Relaxed point defects in LaNiGe3 (I4mm)

Each is one defect in a periodic cell, named by the atoms that it adds and removes. Nearby atoms may have rearranged, and its site needn't be the most stable one. Unless it was free, the lattice is the bulk crystal's, which may come from another functional.

One interstitial H atom (Ge6HLa2Ni2), relaxed in r2SCAN with the lattice free:
11
Lattice="-4.4817 -4.4133 -0.1039 -8.962 -8.5963 9.5677 11.2109 15.0922 -14.2999" pbc="T T T"
Ni 6.736 10.643 -11.09
La 4.49 8.569 -9.576
Ge 2.24 4.286 -7.293
Ni 0.015 4.168 -6.394
La -2.208 2.071 -4.813
Ge -2.239 -0.15 -2.613
Ge 0.023 2.234 -2.429
H -2.212 0.839 -0.586
Ge -2.249 -2.177 0.715
Ge -4.455 -2.202 2.313
Ge -8.938 -8.62 5.544
